Relaxed point defects in Cu2Ga2Te3S (C2)

Each is one defect in a periodic cell, named by the atoms that it adds and removes. Nearby atoms may have rearranged, and its site needn't be the most stable one. Unless it was free, the lattice is the bulk crystal's, which may come from another functional.

Fe in place of one Cu atom (Cu11FeGa12S6Te18, charge +1, atomic moments summing to 3.7 μB), loosely relaxed in HSE06:
48
Lattice="-3.8806 8.7555 -5.2172 3.8806 8.7555 5.2172 5.1234 0 -10.4421" pbc="T T T"
Te 2.536 7.098 -11.697
Te 2.507 12.985 -11.673
Fe 0.504 8.725 -11.31
Te 5.121 10.078 -10.427
Cu 3.256 5.83 -9.565
Cu 3.257 11.676 -9.605
Te 1.297 10.055 -9.161
Ga 5.668 14.303 -8.462
Ga 5.737 2.706 -8.445
Ga 5.693 8.496 -8.416
S 3.845 1.405 -7.87
S 3.851 7.193 -7.838
S 3.841 13.004 -7.836
Ga 1.998 14.3 -7.29
Ga 1.959 2.69 -7.22
Ga 2.022 8.462 -7.205
Te -0.061 12.971 -6.46
Te -0.062 7.131 -6.442
Te 6.387 10.047 -6.448
Cu 4.435 5.848 -6.084
Cu -2.011 8.757 -6.076
Cu 4.435 11.668 -6.078
Te 2.559 4.258 -5.219
Te 2.565 10.073 -5.22
Te 2.493 15.848 -5.203
Cu 0.687 5.85 -4.35
Cu 7.141 8.749 -4.363
Cu 0.695 11.677 -4.369
Te 5.181 7.137 -3.99
Te -1.249 10.047 -3.989
Te 5.178 12.97 -3.99
Ga 3.082 2.678 -3.203
Ga 3.114 8.494 -3.205
Ga 3.128 14.3 -3.155
S 1.277 1.354 -2.603
S 1.278 7.198 -2.603
S 1.278 13.014 -2.608
Ga -0.56 2.653 -2.012
Ga -0.529 8.531 -2.01
Ga -0.546 14.338 -2.02
Te 3.818 10.042 -1.237
Cu 1.878 5.85 -0.859
Cu 1.871 11.674 -0.855
Te 0.003 4.254 -0.009
Te 0.004 15.91 0
Cu 4.55 8.777 0.867
Te 2.621 7.132 1.237
Te 2.63 12.962 1.232

Fe in place of one Cu atom (Cu11FeGa12S6Te18, atomic moments summing to 2.8 μB), relaxed in HSE06:
48
Lattice="-3.8806 8.7555 -5.2172 3.8806 8.7555 5.2172 5.1234 0 -10.4421" pbc="T T T"
Te 2.527 7.114 -11.68
Te 2.503 12.973 -11.679
Fe 0.55 8.738 -11.283
Te 5.119 10.072 -10.439
Cu 3.257 5.835 -9.573
Cu 3.256 11.683 -9.593
Te 1.307 10.059 -9.191
Ga 5.684 2.658 -8.425
Ga 5.677 8.498 -8.419
Ga 5.684 14.321 -8.428
S 3.836 1.36 -7.833
S 3.838 7.197 -7.83
S 3.845 13.022 -7.834
Ga 1.997 2.67 -7.247
Ga 2.006 8.501 -7.229
Ga 1.998 14.318 -7.245
Te -0.059 7.133 -6.461
Te 6.385 10.046 -6.452
Te -0.073 12.968 -6.458
Cu 4.43 5.842 -6.082
Cu -2.008 8.76 -6.072
Cu 4.434 11.676 -6.078
Te 2.558 4.238 -5.223
Te 2.567 10.072 -5.21
Te 2.531 15.895 -5.221
Cu 0.69 5.846 -4.364
Cu 7.138 8.752 -4.359
Cu 0.687 11.675 -4.366
Te 5.186 7.124 -3.987
Te -1.258 10.046 -3.977
Te 5.17 12.983 -3.989
Ga 3.108 2.657 -3.206
Ga 3.13 8.494 -3.203
Ga 3.104 14.335 -3.205
S 1.276 1.351 -2.607
S 1.292 7.194 -2.614
S 1.274 13.022 -2.611
Ga -0.557 2.656 -2.013
Ga -0.542 8.493 -2.014
Ga -0.555 14.335 -2.019
Te 3.825 10.054 -1.241
Cu 1.869 5.849 -0.856
Cu 1.869 11.675 -0.863
Te 0.006 4.234 0.005
Te 0.004 15.905 0.004
Cu 4.556 8.769 0.857
Te 2.612 7.138 1.237
Te 2.627 12.959 1.229

Fe in place of one Cu atom (Cu11FeGa12S6Te18, charge -1, atomic moments summing to 2.2 μB), loosely relaxed in HSE06:
48
Lattice="-3.8806 8.7555 -5.2172 3.8806 8.7555 5.2172 5.1234 0 -10.4421" pbc="T T T"
Te 2.552 7.109 -11.676
Te 2.402 12.93 -11.653
Fe 0.627 8.8 -11.33
Te 5.112 15.89 -10.451
Te 5.106 10.054 -10.423
Cu 3.283 5.852 -9.559
Cu 3.248 11.679 -9.572
Te 1.308 10.05 -9.173
Ga 5.682 2.667 -8.459
Ga 5.69 8.476 -8.421
Ga 5.683 14.327 -8.427
S 3.847 1.368 -7.893
S 3.842 7.214 -7.818
S 3.849 13.038 -7.824
Ga 2.012 2.678 -7.263
Ga 2.015 8.531 -7.163
Ga 2.016 14.374 -7.236
Te -0.029 7.11 -6.518
Te 6.401 10.056 -6.474
Te -0.028 12.975 -6.455
Cu 4.374 5.831 -6.081
Cu -1.985 8.706 -6.101
Cu 4.488 11.718 -6.049
Te 2.611 16.008 -5.314
Te 2.513 4.231 -5.203
Te 2.608 10.149 -5.17
Cu 0.665 5.883 -4.381
Cu 7.129 8.73 -4.39
Cu 0.64 11.629 -4.355
Te 5.159 7.128 -4.014
Te -1.296 10.004 -3.999
Te 5.235 13.007 -3.967
Ga 2.97 14.269 -3.27
Ga 3.124 2.664 -3.198
Ga 3.145 8.531 -3.189
S 1.294 1.349 -2.606
S 1.312 7.21 -2.615
S 1.097 12.907 -2.531
Ga -0.535 2.666 -2.019
Ga -0.53 8.488 -2.025
Ga -0.641 14.26 -1.969
Te 3.826 10.071 -1.219
Cu 1.915 5.859 -0.864
Cu 1.844 11.634 -0.81
Te 0.051 4.26 -0.023
Cu 4.575 8.751 0.86
Te 2.627 12.972 1.237
Te 2.643 7.11 1.269

Fe in place of one Cu atom (Cu11FeGa12S6Te18, charge +3, atomic moments summing to 3.7 μB), relaxed in HSE06:
48
Lattice="-3.8806 8.7555 -5.2172 3.8806 8.7555 5.2172 5.1234 0 -10.4421" pbc="T T T"
Te 2.554 7.091 -11.684
Te 2.486 12.961 -11.655
Fe 0.507 8.734 -11.331
Te 5.121 10.087 -10.433
Cu 3.265 11.674 -9.596
Cu 3.261 5.828 -9.549
Te 1.31 10.062 -9.169
Ga 5.746 2.715 -8.457
Ga 5.69 14.321 -8.462
Ga 5.672 8.505 -8.412
S 3.843 1.419 -7.89
S 3.827 7.183 -7.819
S 3.852 13.009 -7.842
Ga 1.998 14.31 -7.277
Ga 1.954 2.704 -7.224
Ga 1.996 8.482 -7.198
Te -0.093 7.112 -6.419
Te 6.349 10.038 -6.425
Te -0.08 12.965 -6.441
Cu 4.426 5.837 -6.082
Cu -2.013 8.757 -6.076
Cu 4.423 11.676 -6.086
Te 2.563 4.257 -5.21
Te 2.571 10.095 -5.216
Te 2.493 15.854 -5.19
Cu 0.692 5.831 -4.352
Cu 7.153 8.75 -4.37
Cu 0.705 11.685 -4.366
Te 5.22 7.123 -4.016
Te -1.21 10.042 -4.013
Te 5.188 12.969 -4.011
Ga 3.079 2.67 -3.186
Ga 3.138 8.508 -3.212
Ga 3.119 14.308 -3.161
S 1.256 1.346 -2.594
S 1.304 7.182 -2.625
S 1.272 13.006 -2.6
Ga -0.571 2.668 -2.001
Ga -0.508 8.524 -2.023
Ga -0.569 14.345 -2.022
Te 3.805 10.032 -1.22
Cu 1.871 5.852 -0.862
Cu 1.863 11.66 -0.865
Te 0.005 4.271 -0.008
Te 0.006 15.924 -0.007
Cu 4.556 8.764 0.874
Te 2.614 7.133 1.228
Te 2.644 12.933 1.21

Fe in place of one Cu atom (Cu11FeGa12S6Te18, charge -3, atomic moments summing to 2.2 μB), relaxed in HSE06:
48
Lattice="-3.8806 8.7555 -5.2172 3.8806 8.7555 5.2172 5.1234 0 -10.4421" pbc="T T T"
Te 2.401 12.938 -11.693
Te 2.318 7.146 -11.612
Fe 0.446 8.863 -11.355
Te 4.887 10.178 -10.348
Cu 3.232 5.896 -9.567
Cu 3.129 11.798 -9.459
Te 1.249 10.082 -9.209
Ga 5.749 2.691 -8.552
Ga 5.609 8.637 -8.445
Ga 5.648 14.374 -8.337
S 3.873 1.418 -7.951
S 3.83 7.252 -7.805
S 3.807 13.079 -7.739
Ga 1.983 2.596 -7.268
Ga 1.997 8.551 -7.212
Ga 1.998 14.423 -7.182
Te -0.082 7.184 -6.575
Te 6.432 10.092 -6.434
Te 0.072 12.858 -6.37
Cu 4.395 5.854 -6.082
Cu -1.926 8.894 -6.042
Cu 4.478 11.718 -6.013
Te 2.54 4.179 -5.274
Te 2.418 16.131 -5.274
Te 2.622 10.092 -5.177
Cu 0.645 5.807 -4.589
Cu 7.335 8.738 -4.446
Cu 0.592 11.464 -4.247
Te 5.415 7.117 -4.067
Te 5.213 13.003 -3.919
Te -1.32 9.86 -3.773
Ga 3.314 8.4 -3.307
Ga 2.917 14.299 -3.32
Ga 3.098 2.702 -3.177
S 1.941 6.702 -2.956
S 1.241 1.419 -2.595
S 1.056 12.911 -2.534
Ga -0.559 2.767 -2.013
Ga -0.662 14.303 -1.976
Ga -0.152 7.992 -1.796
Te 3.703 10.057 -1.302
Cu 2.064 5.811 -0.858
Cu 1.702 11.615 -0.771
Te 0.05 4.39 -0.051
Te 0.145 15.87 -0.046
Cu 4.399 8.872 0.884
Te 2.582 13.013 1.218
Te 2.533 7.168 1.275

Fe in place of one Cu atom (Cu11FeGa12S6Te18, charge -2, atomic moments summing to 1.5 μB), relaxed in HSE06:
48
Lattice="-3.8806 8.7555 -5.2172 3.8806 8.7555 5.2172 5.1234 0 -10.4421" pbc="T T T"
Te 2.397 12.93 -11.678
Te 2.382 7.129 -11.64
Fe 0.495 8.827 -11.346
Te 5.017 10.075 -10.41
Cu 3.256 5.898 -9.566
Cu 3.212 11.704 -9.546
Te 1.286 10.049 -9.205
Ga 5.667 2.728 -8.542
Ga 5.665 8.543 -8.435
Ga 5.67 14.343 -8.389
S 3.846 1.406 -7.911
S 3.842 7.238 -7.807
S 3.838 13.037 -7.809
Ga 1.994 2.655 -7.262
Ga 2.006 8.545 -7.187
Ga 2.033 14.383 -7.212
Te -0.039 7.136 -6.533
Te 6.423 10.073 -6.457
Te 0.028 12.925 -6.427
Cu 4.384 5.837 -6.083
Cu -1.965 8.769 -6.096
Cu 4.486 11.716 -6.044
Te 2.503 16.046 -5.278
Te 2.53 4.218 -5.226
Te 2.617 10.129 -5.177
Cu 0.688 5.858 -4.439
Cu 7.215 8.74 -4.405
Cu 0.612 11.558 -4.314
Te 5.291 7.108 -4.035
Te 5.238 13.004 -3.956
Te -1.357 9.984 -3.937
Ga 3.244 8.465 -3.254
Ga 2.963 14.265 -3.276
Ga 3.125 2.674 -3.197
S 1.539 7.078 -2.715
S 1.274 1.387 -2.61
S 1.076 12.902 -2.53
Ga -0.545 2.721 -2.036
Ga -0.471 8.31 -2.013
Ga -0.65 14.275 -1.967
Te 3.788 10.059 -1.265
Cu 2.013 5.836 -0.876
Cu 1.79 11.609 -0.806
Te 0.026 4.373 -0.087
Te 0.056 15.878 -0.025
Cu 4.496 8.806 0.871
Te 2.611 13.001 1.204
Te 2.602 7.128 1.275
